Relaxed point defects in Ti4BN2 (Cmcm)

Each is one defect in a periodic cell, named by the atoms that it adds and removes. Nearby atoms may have rearranged, and its site needn't be the most stable one. Unless it was free, the lattice is the bulk crystal's, which may come from another functional.

Sc in place of one Ti atom (B14N28ScTi55), relaxed in r2SCAN:
98
Lattice="0 -9.8793 0 0 0 10.212 -10.6642 4.9397 0" pbc="T T T"
Ti -7.607 -4.94 0
Ti -4.571 -4.94 0
Ti -1.524 -4.94 0
Ti -9.14 0 0
Ti -6.094 0 0
Ti -3.057 0 0
Sc 0 0 0
N -6.093 -6.284 0.647
N -3.052 -6.279 0.644
N 0 -6.28 0.646
N -7.612 -1.34 0.644
N -4.571 -1.344 0.647
N -1.557 -1.371 0.658
N -9.107 3.569 0.658
Ti -4.572 -7.606 1.183
Ti -1.535 -7.587 1.181
Ti -6.092 -2.666 1.183
Ti -3.062 -2.679 1.189
Ti 0 -2.68 1.187
Ti -9.129 -2.647 1.181
Ti -7.602 2.261 1.189
B -7.617 -3.888 2.547
B -3.047 1.051 2.547
B 0 -8.823 2.586
Ti -9.134 -5.521 2.562
Ti -6.095 -5.515 2.555
Ti -3.051 -5.513 2.557
Ti 0 -5.512 2.556
B -4.575 -3.894 2.563
B -1.526 -3.894 2.56
Ti -7.613 -0.574 2.557
Ti -4.569 -0.575 2.555
Ti -1.531 -0.582 2.562
B -9.138 1.046 2.56
B -6.09 1.046 2.563
Ti -4.571 -7.607 3.924
Ti -1.523 -7.603 3.927
Ti -9.141 -2.664 3.927
Ti -6.094 -2.667 3.924
Ti -3.05 -2.671 3.925
Ti 0 -2.671 3.924
Ti -7.614 2.269 3.925
N -6.094 -6.283 4.462
N -3.049 -6.281 4.46
N 0 -6.28 4.463
N -7.615 -1.341 4.46
N -4.571 -1.343 4.462
N -1.525 -1.345 4.461
N -9.14 3.594 4.461
Ti -7.616 -4.94 5.106
Ti -4.573 -4.94 5.106
Ti -1.525 -4.94 5.106
Ti -9.14 0 5.106
Ti -6.091 0 5.106
Ti -3.048 0 5.106
Ti 0 0 5.106
N 0 -3.599 5.749
N -1.525 -8.534 5.75
N -9.14 -3.594 5.75
N -6.094 -3.597 5.75
N -3.049 -3.599 5.752
N -7.615 1.341 5.752
N -4.571 1.343 5.75
Ti -3.05 -7.209 6.287
Ti 0 -7.208 6.288
Ti -7.614 -2.269 6.287
Ti -4.571 -2.273 6.288
Ti -1.523 -2.276 6.285
Ti -9.141 2.664 6.285
Ti -6.094 2.667 6.288
B -4.575 -5.985 7.649
Ti -9.134 -4.358 7.65
B 0 -1.056 7.626
B -6.09 -1.046 7.649
Ti -1.531 0.582 7.65
B -7.617 -5.991 7.665
B -1.526 -5.985 7.652
Ti -6.095 -4.364 7.657
Ti -3.051 -4.366 7.655
Ti 0 -4.367 7.656
B -3.047 -1.051 7.665
B -9.138 -1.046 7.652
Ti -7.613 0.574 7.655
Ti -4.569 0.575 7.657
Ti -3.062 -7.201 9.023
Ti 0 -7.2 9.025
Ti -7.602 -2.261 9.023
Ti -4.572 -2.273 9.029
Ti -1.535 -2.293 9.031
Ti -9.129 2.647 9.031
Ti -6.092 2.666 9.029
N -1.557 -8.509 9.554
N -9.107 -3.569 9.554
N -6.093 -3.595 9.565
N -3.052 -3.6 9.568
N 0 -3.6 9.566
N -7.612 1.34 9.568
N -4.571 1.344 9.565
